Relaxed point defects in CaZn4Al10Te20 (I-4)

Each is one defect in a periodic cell, named by the atoms that it adds and removes. Nearby atoms may have rearranged, and its site needn't be the most stable one. Unless it was free, the lattice is the bulk crystal's, which may come from another functional.

One Te vacancy (Al20Ca2Te39Zn8, charge +2), relaxed in r2SCAN:
69
Lattice="0 0 11.9215 13.7148 0 0 0 13.7148 0" pbc="T T T"
Al 4.15 1.322 0.047
Zn 2.749 5.425 0.029
Al 6.872 6.785 0.045
Ca 0.059 0.004 0.099
Zn 10.967 8.151 0.091
Te 6.273 2.057 1.434
Te 10.46 3.324 1.541
Te 3.205 10.36 1.51
Te 0.671 4.859 1.582
Te 4.837 6.137 1.587
Te 8.861 7.539 1.603
Te 13.024 8.827 1.601
Te 2.387 0.678 1.843
Te 11.278 13.023 1.783
Al 4.095 8.3 2.919
Al 9.655 5.4 2.956
Al 12.276 10.89 3.05
Al 1.443 2.812 3.056
Al 6.675 0.553 3.467
Te 6.23 9.393 4.023
Te 7.535 4.501 4.224
Te 13.013 2.009 4.387
Te 11.726 6.192 4.387
Te 2.051 7.528 4.4
Te 0.701 11.7 4.375
Te 9.014 0.693 4.508
Te 3.523 3.569 4.478
Te 10.183 10.179 4.466
Te 4.649 13.101 4.495
Ca 6.79 6.97 5.807
Al 0.008 0.001 5.949
Zn 12.339 4.112 5.931
Zn 1.402 9.602 5.925
Al 5.511 11.048 5.93
Al 8.236 2.742 6.024
Al 2.688 5.522 6.03
Al 11.039 8.191 5.995
Zn 9.61 12.25 6.036
Zn 4.041 1.505 6.071
Te 3.537 10.192 7.449
Te 10.223 3.576 7.501
Te 0.676 4.725 7.512
Te 13.056 8.966 7.489
Te 11.705 13.009 7.516
Te 1.977 0.725 7.566
Te 6.202 2.006 7.577
Te 7.498 11.722 7.554
Te 4.567 6.185 7.725
Te 9.136 7.494 7.667
Al 10.989 1.463 8.838
Al 0.001 6.844 8.932
Al 8.258 9.611 8.915
Al 2.753 12.275 8.857
Al 5.443 4.08 9.019
Te 13.064 2.295 10.193
Te 0.646 11.394 10.166
Te 8.889 0.652 10.288
Te 6.188 8.776 10.339
Te 4.847 13.015 10.343
Te 3.36 3.301 10.428
Te 7.606 4.817 10.365
Te 11.595 6.171 10.375
Te 2.114 7.502 10.381
Te 10.391 10.225 10.355
Zn 4.903 10.683 11.523
Al 10.097 12.447 11.535
Zn 8.425 2.782 11.894
Al 12.395 4.178 11.887
Al 1.262 9.485 11.861

One Te vacancy (Al20Ca2Te39Zn8, charge -2), relaxed in r2SCAN:
69
Lattice="0 0 11.9215 13.7148 0 0 0 13.7148 0" pbc="T T T"
Zn 8.17 2.743 0.028
Zn 2.677 5.382 0.003
Al 9.593 12.4 0.038
Al 3.782 1.012 0.179
Ca 0.78 0.177 0.648
Te 3.334 10.406 1.449
Te 6.049 2.033 1.46
Te 10.382 3.369 1.462
Te 4.815 6.176 1.549
Te 13.057 8.886 1.545
Te 7.563 11.615 1.528
Te 0.64 4.836 1.609
Te 8.875 7.554 1.563
Te 11.558 13.09 1.628
Al 1.372 2.376 2.771
Al 6.848 0.042 2.936
Al 9.644 5.408 2.93
Al 4.057 8.317 2.891
Al 12.291 10.986 2.968
Te 7.541 4.48 4.205
Te 6.156 9.225 4.181
Te 3.38 3.486 4.344
Te 0.698 11.785 4.344
Te 8.981 0.665 4.396
Te 11.69 6.185 4.429
Te 1.994 7.529 4.352
Te 10.231 10.203 4.42
Te 4.7 13.115 4.357
Te 12.913 2.084 4.498
Zn 4.049 1.488 5.932
Al 2.626 5.432 5.921
Ca 6.839 6.853 5.916
Zn 1.43 9.651 5.867
Al 5.453 11.097 5.879
Al 13.664 0.074 5.97
Al 8.221 2.642 5.964
Zn 12.23 4.087 6.042
Al 11.068 8.248 5.978
Zn 9.634 12.322 5.957
Te 3.515 10.213 7.428
Te 2.018 0.698 7.516
Te 6.15 2.033 7.51
Te 0.635 4.751 7.525
Te 13.089 9.026 7.485
Te 7.52 11.706 7.464
Te 10.141 3.465 7.589
Te 4.485 6.156 7.644
Te 11.695 12.975 7.556
Te 9.192 7.562 7.68
Al 0.016 6.888 8.929
Al 2.836 12.298 8.91
Al 11.003 1.384 8.997
Al 5.357 4.08 9.021
Al 8.282 9.661 8.971
Te 4.99 13.035 10.188
Te 7.539 4.844 10.35
Te 6.164 8.871 10.342
Te 0.714 11.635 10.329
Te 8.864 0.665 10.367
Te 13.105 2.142 10.368
Te 11.613 6.184 10.355
Te 2.113 7.55 10.383
Te 10.366 10.4 10.405
Te 3.362 3.282 10.465
Al 1.337 9.596 11.84
Zn 5.477 11.033 11.816
Al 12.426 4.171 11.884
Al 6.847 6.849 11.917
Zn 10.964 8.256 11.916

One Te vacancy (Al20Ca2Te39Zn8, charge +1, atomic moments summing to 0.4 μB), relaxed in r2SCAN:
69
Lattice="0 0 11.9215 13.7148 0 0 0 13.7148 0" pbc="T T T"
Zn 2.747 5.427 0.033
Zn 10.959 8.21 0.047
Al 4.14 1.324 0.051
Al 6.869 6.795 0.056
Ca 13.616 13.682 0.141
Te 6.258 2.079 1.438
Te 10.452 3.315 1.534
Te 3.19 10.368 1.504
Te 0.669 4.858 1.586
Te 4.831 6.145 1.6
Te 8.874 7.535 1.599
Te 13.012 8.832 1.603
Te 2.341 0.67 1.801
Te 11.179 12.985 1.872
Al 9.662 5.391 2.947
Al 4.082 8.314 2.914
Al 1.433 2.796 3.047
Al 12.264 10.922 3.04
Al 6.684 0.575 3.467
Te 6.216 9.413 4.008
Te 7.546 4.484 4.224
Te 13.014 2.01 4.404
Te 11.726 6.19 4.386
Te 2.048 7.527 4.401
Te 0.696 11.686 4.403
Te 9.013 0.684 4.531
Te 3.511 3.558 4.477
Te 10.201 10.145 4.483
Te 4.652 13.116 4.486
Ca 6.784 6.973 5.765
Zn 12.329 4.11 5.934
Zn 1.388 9.594 5.935
Al 5.513 11.062 5.932
Al 8.248 2.736 6.042
Al 2.682 5.517 6.029
Al 11.032 8.168 6.019
Zn 9.619 12.215 6.044
Al 13.712 13.707 5.964
Zn 4.038 1.502 6.078
Te 3.538 10.193 7.445
Te 10.233 3.576 7.51
Te 0.676 4.715 7.515
Te 13.059 8.945 7.499
Te 11.689 13.018 7.527
Te 1.973 0.725 7.575
Te 6.197 2.01 7.583
Te 7.499 11.704 7.563
Te 4.574 6.186 7.707
Te 9.103 7.465 7.656
Al 10.944 1.457 8.9
Al 13.71 6.831 8.943
Al 8.276 9.596 8.944
Al 2.753 12.273 8.869
Al 5.448 4.089 9.023
Te 13.065 2.303 10.195
Te 0.65 11.395 10.167
Te 8.864 0.64 10.299
Te 6.17 8.772 10.346
Te 10.384 10.212 10.332
Te 4.85 13.022 10.347
Te 3.36 3.309 10.427
Te 7.599 4.824 10.381
Te 11.596 6.169 10.388
Te 2.109 7.5 10.388
Al 10.662 12.646 11.24
Zn 4.902 10.691 11.525
Zn 8.425 2.744 11.869
Al 12.393 4.171 11.884
Al 1.241 9.488 11.861

One Te vacancy (Al20Ca2Te39Zn8, charge -1, atomic moments summing to 0.4 μB), relaxed in r2SCAN:
69
Lattice="0 0 11.9215 13.7148 0 0 0 13.7148 0" pbc="T T T"
Al 9.583 12.392 0.024
Al 3.795 1.29 0.301
Ca 0.696 0.182 0.612
Te 6.09 2.085 1.514
Te 10.372 3.352 1.474
Te 4.807 6.18 1.541
Te 3.313 10.387 1.46
Te 7.548 11.617 1.52
Te 0.669 4.79 1.589
Te 8.869 7.562 1.551
Te 13.047 8.857 1.554
Te 11.541 13.059 1.635
Al 1.564 2.478 2.733
Al 6.848 0.026 2.948
Al 9.64 5.417 2.919
Al 4.049 8.311 2.911
Al 12.279 10.954 2.983
Te 7.554 4.503 4.226
Te 6.148 9.226 4.196
Te 0.71 11.739 4.337
Te 8.981 0.651 4.395
Te 13.061 2.033 4.354
Te 3.488 3.483 4.357
Te 11.701 6.183 4.401
Te 1.99 7.513 4.369
Te 10.211 10.19 4.432
Te 4.694 13.102 4.352
Al 13.696 0.042 5.928
Zn 12.286 4.047 5.927
Al 2.622 5.422 5.922
Zn 1.433 9.629 5.897
Al 5.441 11.094 5.898
Zn 4.084 1.445 5.955
Al 8.23 2.638 5.953
Ca 6.833 6.864 5.954
Al 11.063 8.232 5.979
Zn 9.609 12.31 5.973
Te 2.008 0.716 7.505
Te 6.18 1.993 7.529
Te 10.208 3.447 7.513
Te 0.629 4.713 7.494
Te 13.082 9.005 7.487
Te 3.504 10.243 7.474
Te 7.485 11.725 7.5
Te 11.711 12.976 7.512
Te 4.467 6.118 7.665
Te 9.199 7.556 7.7
Al 0.005 6.858 8.91
Al 2.765 12.326 8.941
Al 11.004 1.372 8.962
Al 5.378 4.045 9.012
Al 8.276 9.662 8.973
Te 8.863 0.661 10.344
Te 7.535 4.847 10.337
Te 6.144 8.891 10.339
Te 0.643 11.623 10.341
Te 13.097 2.133 10.359
Te 11.616 6.164 10.36
Te 2.102 7.569 10.352
Te 10.364 10.398 10.399
Te 4.807 13.138 10.384
Te 3.326 3.321 10.464
Al 1.313 9.586 11.848
Zn 5.451 11.031 11.845
Zn 8.199 2.746 11.904
Al 12.402 4.146 11.88
Zn 2.685 5.457 11.909
Al 6.841 6.864 11.908
Zn 10.964 8.253 11.909

One Zn vacancy (Al20Ca2Te40Zn7, charge -1, atomic moments summing to 0.6 μB), relaxed in r2SCAN:
69
Lattice="0 0 11.9215 13.7148 0 0 0 13.7148 0" pbc="T T T"
Al 4.209 1.375 0.03
Zn 2.766 5.466 0.023
Zn 10.916 8.283 0.039
Al 1.341 9.519 0.017
Ca 0.042 13.678 0.007
Al 9.499 12.336 0.065
Te 7.254 11.735 1.278
Te 3.312 10.38 1.412
Te 6.217 2.175 1.543
Te 10.408 3.329 1.512
Te 0.668 4.856 1.577
Te 4.848 6.156 1.557
Te 8.842 7.528 1.562
Te 13.01 8.843 1.58
Te 2.363 0.701 1.782
Te 11.378 13.027 1.766
Al 4.041 8.357 2.829
Al 6.863 0.016 2.943
Al 9.634 5.413 2.926
Al 1.446 2.799 3.043
Al 12.297 10.922 3.033
Te 6.174 9.258 4.12
Te 7.537 4.538 4.249
Te 8.981 0.641 4.42
Te 13.033 2.008 4.414
Te 11.717 6.179 4.365
Te 2.047 7.536 4.4
Te 10.207 10.178 4.443
Te 0.731 11.7 4.382
Te 4.753 13.081 4.425
Te 3.515 3.555 4.487
Al 8.198 2.642 5.935
Zn 12.285 4.103 5.934
Zn 1.462 9.626 5.945
Al 5.524 11.059 5.914
Zn 4.105 1.414 5.995
Al 2.669 5.525 6.015
Ca 6.838 6.949 5.954
Al 11.064 8.2 5.97
Zn 9.602 12.28 5.993
Al 0.025 13.694 5.977
Te 10.173 3.485 7.463
Te 0.64 4.742 7.502
Te 13.072 8.975 7.475
Te 3.575 10.222 7.479
Te 7.542 11.653 7.544
Te 11.703 12.998 7.526
Te 2.042 0.673 7.559
Te 6.19 1.979 7.56
Te 4.529 6.181 7.741
Te 9.236 7.504 7.692
Al 10.939 1.418 8.901
Al 13.704 6.862 8.946
Al 5.431 4.065 9.004
Al 8.279 9.561 9.033
Al 2.842 12.273 8.992
Te 0.67 11.342 10.146
Te 13.043 2.327 10.179
Te 7.583 4.815 10.337
Te 8.877 0.648 10.356
Te 3.338 3.335 10.422
Te 11.588 6.205 10.398
Te 2.095 7.52 10.384
Te 6.198 8.904 10.407
Te 10.378 10.395 10.426
Te 4.903 13.057 10.451
Al 6.84 6.865 11.848
Zn 8.286 2.748 11.886
Al 12.366 4.193 11.897

One Al vacancy (Al19Ca2Te40Zn8, charge -3), loosely relaxed in r2SCAN:
69
Lattice="0 0 11.9215 13.7148 0 0 0 13.7148 0" pbc="T T T"
Al 4.17 1.225 0.017
Zn 8.29 2.711 0.012
Al 6.919 6.845 0.027
Zn 10.989 8.293 0.024
Al 9.549 12.333 0.034
Te 10.506 3.436 1.358
Te 0.58 4.78 1.434
Ca 13.492 1.699 1.5
Te 6.221 2.079 1.517
Te 4.802 6.211 1.521
Te 3.298 10.439 1.483
Te 8.934 7.534 1.61
Te 13.106 8.84 1.554
Te 7.532 11.57 1.554
Te 11.537 12.956 1.576
Te 2.474 0.515 1.681
Al 9.824 5.422 2.945
Al 4.084 8.411 2.868
Al 12.345 10.934 2.99
Al 6.883 13.703 2.995
Te 7.814 4.423 4.228
Te 6.204 9.037 4.282
Te 9.05 0.575 4.418
Te 2.107 7.464 4.438
Te 10.279 10.144 4.421
Te 0.733 11.711 4.392
Te 3.393 3.582 4.486
Te 11.836 6.172 4.452
Te 4.787 13.047 4.456
Te 13.084 2.017 4.562
Ca 5.418 6.043 4.759
Zn 4.101 1.516 5.942
Zn 1.452 9.611 5.915
Al 5.529 10.988 5.924
Al 8.311 2.561 5.975
Zn 12.268 4.018 6
Al 10.983 8.163 6.028
Zn 9.673 12.221 5.988
Al 13.689 13.705 6.004
Al 2.642 5.373 6.176
Te 8.885 7.488 7.387
Te 2.05 0.665 7.517
Te 6.232 2.016 7.521
Te 13.049 9.026 7.459
Te 3.542 10.204 7.48
Te 7.556 11.649 7.514
Te 10.194 3.43 7.579
Te 0.589 4.751 7.636
Te 11.715 12.905 7.596
Te 4.63 6.245 7.716
Al 0.001 6.962 8.932
Al 8.305 9.51 8.894
Al 11.011 1.337 8.974
Al 5.491 4.115 8.964
Al 2.749 12.269 8.957
Te 11.498 6.332 10.206
Te 4.951 13.015 10.239
Te 13.084 2.183 10.293
Te 0.657 11.654 10.339
Te 8.875 0.626 10.367
Te 3.456 3.291 10.39
Te 7.619 4.838 10.389
Te 2.118 7.574 10.378
Te 6.193 8.85 10.395
Te 10.333 10.355 10.388
Al 12.412 4.353 11.633
Al 1.323 9.659 11.81
Zn 2.609 5.367 11.852
Zn 5.449 10.994 11.882

One Al vacancy (Al19Ca2Te40Zn8, charge -2, atomic moments summing to 0.6 μB), loosely relaxed in r2SCAN:
69
Lattice="0 0 11.9215 13.7148 0 0 0 13.7148 0" pbc="T T T"
Zn 8.231 2.707 0.011
Al 6.922 6.842 0.035
Zn 10.976 8.298 0.021
Al 9.549 12.327 0.024
Te 2.256 0.201 1.202
Te 10.478 3.45 1.344
Te 0.58 4.786 1.434
Ca 13.37 1.763 1.55
Te 6.132 2.047 1.539
Te 4.825 6.165 1.542
Te 3.359 10.365 1.512
Te 11.574 12.924 1.533
Te 8.93 7.549 1.617
Te 13.096 8.831 1.565
Te 7.552 11.555 1.567
Al 4.108 8.346 2.903
Al 9.83 5.44 2.951
Al 12.339 10.926 3.007
Al 6.883 13.679 3.004
Te 7.818 4.384 4.183
Te 6.205 9.047 4.306
Te 9.063 0.563 4.402
Te 10.27 10.146 4.427
Te 0.734 11.715 4.394
Te 4.741 13.082 4.423
Te 3.428 3.587 4.489
Te 11.835 6.185 4.473
Te 2.097 7.46 4.451
Te 13.141 2.028 4.591
Ca 5.48 6.045 4.82
Zn 1.433 9.61 5.91
Al 5.482 11.006 5.908
Zn 4.117 1.538 5.966
Al 8.327 2.555 5.961
Zn 12.279 4.033 6.012
Al 10.975 8.179 6.048
Zn 9.677 12.221 5.991
Al 13.687 13.694 6.025
Al 2.633 5.374 6.171
Te 8.874 7.478 7.383
Te 2.053 0.688 7.53
Te 6.25 2.021 7.523
Te 13.054 9.053 7.488
Te 3.513 10.207 7.496
Te 7.535 11.654 7.482
Te 10.196 3.435 7.57
Te 0.593 4.755 7.65
Te 11.721 12.9 7.624
Te 4.602 6.241 7.738
Al 13.706 6.967 8.936
Al 8.278 9.509 8.873
Al 2.837 12.322 8.937
Al 11.006 1.351 8.979
Al 5.502 4.118 8.965
Te 11.485 6.341 10.2
Te 5.066 12.991 10.197
Te 13.073 2.191 10.311
Te 8.87 0.634 10.379
Te 3.448 3.319 10.387
Te 7.625 4.835 10.395
Te 2.105 7.629 10.372
Te 6.181 8.834 10.387
Te 10.315 10.349 10.368
Te 0.826 11.887 10.587
Al 12.399 4.369 11.627
Al 4.212 1.205 11.814
Zn 2.617 5.416 11.879
Al 1.338 9.653 11.884
Zn 5.491 10.966 11.884

One interstitial Te atom (Al20Ca2Te41Zn8, charge -2), loosely relaxed in r2SCAN:
71
Lattice="0 0 11.9215 13.7148 0 0 0 13.7148 0" pbc="T T T"
Al 4.155 1.305 0.03
Zn 2.677 5.282 0.03
Al 9.526 12.457 0.062
Zn 8.217 2.893 0.19
Al 12.239 4.32 0.231
Te 8.683 7.584 1.232
Te 3.274 10.265 1.362
Te 4.774 6.072 1.492
Te 2.167 0.591 1.579
Te 6.079 2.147 1.625
Te 12.955 8.884 1.58
Te 7.554 11.627 1.602
Te 11.535 13.175 1.572
Te 10.22 3.676 1.725
Te 0.667 4.76 1.705
Al 3.883 8.175 2.831
Al 12.679 11.173 2.874
Al 6.868 0.05 3.015
Al 1.332 2.594 3.076
Al 9.564 5.987 3.269
Te 5.933 9.177 4.026
Te 1.242 11.654 4.209
Te 7.417 4.739 4.281
Te 8.964 0.826 4.427
Te 1.894 7.394 4.352
Te 9.527 8.626 4.357
Te 4.743 13.082 4.388
Te 12.965 1.719 4.453
Te 3.428 3.391 4.464
Te 11.882 5.801 4.589
Te 11.534 11.341 5.183
Zn 1.409 9.54 5.844
Al 5.419 10.995 5.807
Al 8.104 2.821 5.911
Al 13.442 13.203 5.866
Al 2.659 5.423 5.964
Ca 7.169 7.247 5.963
Zn 3.968 1.311 6.06
Zn 12.349 3.716 6.06
Al 11.035 7.713 6.205
Zn 9.571 12.687 6.212
Te 3.551 10.095 7.404
Te 7.482 11.578 7.4
Te 1.841 0.481 7.495
Te 6.139 1.94 7.497
Te 10.08 3.602 7.494
Te 4.636 6.123 7.528
Te 13.074 8.799 7.488
Te 0.736 4.58 7.551
Te 11.595 13.337 7.964
Te 9.235 7.332 8.163
Al 2.796 12.167 8.846
Al 5.325 4.009 8.906
Al 0.051 6.725 8.951
Al 8.296 9.602 8.979
Al 10.757 1.72 9.16
Te 0.692 11.172 10.052
Te 6.065 8.918 10.237
Te 12.896 2.631 10.311
Te 7.407 4.734 10.322
Te 3.268 3.212 10.365
Te 2.16 7.372 10.386
Te 10.317 10.536 10.371
Te 4.834 12.999 10.351
Te 8.719 0.807 10.533
Te 11.688 6.293 10.528
Ca 13.689 0.007 11.422
Al 6.686 6.82 11.721
Al 1.285 9.376 11.842
Zn 10.86 8.427 11.881
Zn 5.494 10.924 11.903

One interstitial Te atom (Al20Ca2Te41Zn8, charge -1, atomic moments summing to 0.5 μB), loosely relaxed in r2SCAN:
71
Lattice="0 0 11.9215 13.7148 0 0 0 13.7148 0" pbc="T T T"
Al 4.155 1.313 0.029
Zn 2.678 5.319 0.029
Zn 10.894 8.361 0.029
Zn 5.47 10.924 0.034
Al 9.54 12.429 0.047
Zn 8.171 2.762 0.058
Al 12.299 4.262 0.162
Te 8.775 7.454 1.416
Te 3.225 10.314 1.401
Te 4.748 6.086 1.532
Te 2.219 0.61 1.646
Te 6.106 2.125 1.6
Te 10.289 3.348 1.575
Te 12.983 8.925 1.6
Te 7.569 11.618 1.605
Te 11.535 13.202 1.557
Te 0.657 4.788 1.694
Al 3.831 8.202 2.839
Al 12.618 11.212 2.886
Al 6.864 0.031 3.017
Al 9.566 5.446 3.005
Al 1.368 2.647 3.074
Te 5.891 9.197 4.019
Te 7.405 4.716 4.299
Te 1.131 11.724 4.325
Te 8.96 0.83 4.422
Te 12.977 1.798 4.439
Te 1.853 7.426 4.376
Te 9.462 9.014 4.43
Te 4.739 13.094 4.41
Te 3.455 3.438 4.466
Te 11.737 5.898 4.455
Te 11.375 11.195 5.147
Al 5.421 11.005 5.832
Al 8.108 2.802 5.935
Ca 7.153 7.295 5.946
Zn 1.367 9.552 5.905
Zn 4.024 1.365 6.048
Zn 12.316 3.845 5.983
Al 2.669 5.463 5.969
Al 13.605 13.44 5.979
Al 10.918 7.782 6.136
Zn 9.526 12.697 6.199
Te 3.544 10.102 7.427
Te 7.476 11.567 7.45
Te 6.156 1.952 7.529
Te 10.102 3.599 7.48
Te 0.698 4.624 7.497
Te 4.648 6.151 7.539
Te 12.993 8.792 7.467
Te 1.936 0.58 7.565
Te 11.652 13.265 7.858
Te 9.213 7.301 8.139
Al 5.346 4.04 8.918
Al 0.014 6.74 8.945
Al 2.803 12.173 8.865
Al 8.304 9.573 9.015
Al 10.831 1.672 9.08
Te 0.662 11.191 10.014
Te 12.965 2.578 10.24
Te 7.438 4.741 10.349
Te 8.765 0.715 10.406
Te 3.289 3.247 10.378
Te 2.13 7.395 10.373
Te 6.111 8.884 10.35
Te 10.342 10.462 10.418
Te 4.836 12.99 10.373
Te 11.657 6.25 10.529
Ca 0.062 0.009 11.491
Al 6.738 6.782 11.838
Al 1.28 9.416 11.823

One interstitial Te atom (Al20Ca2Te41Zn8, charge -3, atomic moments summing to 0.4 μB), loosely relaxed in r2SCAN:
71
Lattice="0 0 11.9215 13.7148 0 0 0 13.7148 0" pbc="T T T"
Al 4.153 1.296 0.028
Zn 2.675 5.283 0.034
Al 9.532 12.483 0.063
Zn 8.195 2.892 0.228
Al 12.229 4.333 0.234
Te 8.677 7.583 1.239
Te 3.291 10.274 1.362
Te 2.141 0.591 1.545
Te 4.774 6.088 1.489
Te 11.595 13.209 1.495
Te 12.943 8.911 1.574
Te 7.582 11.637 1.627
Te 6.054 2.145 1.653
Te 10.212 3.688 1.732
Te 0.663 4.759 1.704
Al 3.881 8.186 2.833
Al 12.677 11.216 2.863
Al 6.875 0.056 3.039
Al 1.311 2.578 3.077
Al 9.545 5.986 3.301
Te 5.933 9.169 4.04
Te 1.274 11.615 4.116
Te 7.389 4.723 4.279
Te 1.894 7.386 4.347
Te 8.975 0.836 4.435
Te 9.524 8.57 4.368
Te 4.742 13.099 4.407
Te 12.992 1.663 4.463
Te 3.417 3.378 4.459
Te 11.886 5.767 4.596
Te 11.455 11.318 5.119
Zn 1.395 9.563 5.799
Al 5.416 11 5.81
Al 8.124 2.835 5.917
Al 13.476 13.087 5.897
Zn 12.368 3.659 6.05
Al 2.655 5.41 5.956
Ca 7.158 7.219 5.977
Zn 3.985 1.335 6.107
Al 11.04 7.672 6.215
Zn 9.597 12.72 6.246
Te 3.536 10.099 7.388
Te 7.486 11.576 7.392
Te 1.916 0.515 7.539
Te 6.178 1.954 7.502
Te 10.096 3.606 7.492
Te 4.622 6.118 7.537
Te 13.065 8.821 7.462
Te 0.734 4.595 7.554
Te 11.561 13.336 8.026
Te 9.23 7.321 8.177
Al 2.828 12.184 8.844
Al 5.326 4.002 8.91
Al 0.053 6.754 8.943
Al 8.297 9.601 8.972
Al 10.696 1.701 9.167
Te 0.72 11.153 10.029
Te 6.069 8.917 10.227
Te 12.842 2.662 10.286
Te 7.402 4.729 10.338
Te 3.269 3.216 10.37
Te 2.159 7.38 10.394
Te 10.305 10.537 10.379
Te 4.859 13 10.351
Te 11.696 6.314 10.528
Te 8.66 0.825 10.564
Ca 0 0.033 11.29
Al 6.691 6.828 11.717
Zn 10.849 8.434 11.888
Al 1.288 9.389 11.854
Zn 5.511 10.925 11.911

One interstitial Ca atom (Al20Ca3Te40Zn8, charge +2), loosely relaxed in r2SCAN:
71
Lattice="0 0 11.9215 13.7148 0 0 0 13.7148 0" pbc="T T T"
Ca 13.6 0.02 0.037
Zn 2.733 5.428 0.045
Al 6.805 6.734 0.04
Zn 11.064 8.247 0.016
Al 4.159 1.401 0.08
Zn 5.364 11.1 0.107
Al 9.48 12.366 0.118
Te 10.452 3.162 1.422
Te 8.947 7.345 1.496
Te 6.187 2.18 1.56
Te 0.609 4.847 1.558
Te 4.808 6.121 1.634
Te 13.1 8.805 1.591
Te 3.271 10.364 1.552
Te 7.47 11.591 1.639
Te 2.274 0.665 1.736
Te 11.321 12.996 1.864
Al 9.653 5.131 2.877
Al 3.955 8.248 2.942
Al 6.853 0.072 2.99
Al 1.349 2.758 3.014
Al 12.304 10.88 3.013
Te 7.505 4.623 4.28
Te 12.936 2.022 4.415
Te 3.43 3.548 4.382
Te 11.614 6.192 4.442
Te 1.904 7.512 4.416
Te 5.938 9.194 4.418
Te 0.677 11.718 4.397
Te 4.663 13.202 4.352
Te 8.938 0.7 4.471
Ca 8.424 7.546 4.584
Te 10.265 10.167 4.575
Zn 1.314 9.619 5.896
Al 5.41 11.314 5.896
Al 13.663 0.017 5.979
Zn 4.044 1.519 5.996
Al 8.143 2.718 5.977
Zn 12.243 4.08 6.002
Al 2.609 5.475 5.957
Zn 9.56 12.361 6.036
Al 11.133 8.219 6.162
Te 4.787 5.823 7.325
Te 3.43 10.412 7.415
Te 1.965 0.764 7.534
Te 10.12 3.514 7.521
Te 0.649 4.726 7.511
Ca 5.867 8.504 7.53
Te 6.174 1.883 7.553
Te 13.097 8.988 7.631
Te 7.467 11.678 7.589
Te 11.664 12.991 7.556
Te 9.021 7.546 7.688
Al 10.895 1.421 8.91
Al 5.429 3.958 9.01
Al 0.061 6.817 8.988
Al 2.733 12.423 8.997
Al 8.443 9.693 9.127
Te 13.04 2.323 10.11
Te 0.67 11.399 10.215
Te 7.554 4.812 10.339
Te 11.591 6.205 10.342
Te 8.832 0.609 10.367
Te 3.319 3.329 10.425
Te 2.218 7.496 10.354
Te 4.852 13.106 10.394
Te 10.477 10.441 10.517
Te 6.298 8.956 10.562
Al 12.365 4.169 11.828
Zn 8.235 2.712 11.884
Al 1.382 9.494 11.865

One interstitial Ca atom (Al20Ca3Te40Zn8, charge +1, atomic moments summing to 0.4 μB), loosely relaxed in r2SCAN:
71
Lattice="0 0 11.9215 13.7148 0 0 0 13.7148 0" pbc="T T T"
Ca 13.602 0.025 0.021
Zn 2.739 5.425 0.036
Al 6.79 6.763 0.047
Zn 11.027 8.237 0.033
Al 4.158 1.395 0.068
Al 9.484 12.382 0.131
Zn 5.342 11.092 0.158
Te 10.408 3.128 1.377
Te 6.184 2.185 1.541
Te 0.617 4.837 1.544
Te 8.931 7.334 1.516
Te 4.798 6.114 1.64
Te 13.07 8.818 1.599
Te 3.241 10.366 1.596
Te 2.271 0.675 1.729
Te 7.477 11.61 1.654
Te 11.332 13.025 1.864
Al 9.67 5.103 2.863
Al 6.845 0.086 2.986
Al 1.358 2.766 3.02
Al 3.981 8.248 2.963
Al 12.288 10.898 3.029
Te 7.503 4.639 4.279
Te 11.691 6.08 4.255
Te 12.953 2.005 4.416
Te 3.437 3.552 4.403
Te 1.913 7.509 4.415
Te 6.017 9.149 4.383
Te 0.682 11.704 4.408
Te 4.663 13.191 4.352
Te 8.925 0.725 4.463
Te 10.283 10.205 4.592
Ca 8.599 7.519 4.678
Zn 12.218 4.09 5.942
Zn 1.334 9.605 5.918
Al 5.431 11.267 5.854
Zn 4.043 1.506 5.997
Al 8.14 2.744 5.963
Al 2.599 5.48 5.969
Zn 9.548 12.368 6.012
Al 13.666 13.713 5.981
Al 11.151 8.146 6.141
Te 4.701 5.91 7.416
Te 3.467 10.376 7.406
Te 1.972 0.741 7.538
Te 6.166 1.923 7.545
Te 10.12 3.529 7.51
Te 0.612 4.73 7.489
Ca 6.016 8.521 7.501
Te 13.101 8.995 7.621
Te 7.457 11.685 7.569
Te 11.654 12.993 7.552
Te 9.024 7.628 7.787
Al 10.888 1.427 8.891
Al 5.418 3.992 8.998
Al 0.053 6.829 8.977
Al 2.755 12.388 8.981
Al 8.373 9.706 9.205
Te 13.031 2.329 10.099
Te 0.686 11.396 10.221
Te 8.822 0.584 10.33
Te 7.537 4.833 10.335
Te 3.321 3.322 10.418
Te 11.595 6.206 10.351
Te 2.198 7.501 10.368
Te 4.854 13.089 10.405
Te 10.449 10.445 10.539
Te 6.193 8.981 10.613
Zn 8.218 2.7 11.828
Al 12.347 4.16 11.836
Al 1.366 9.491 11.89
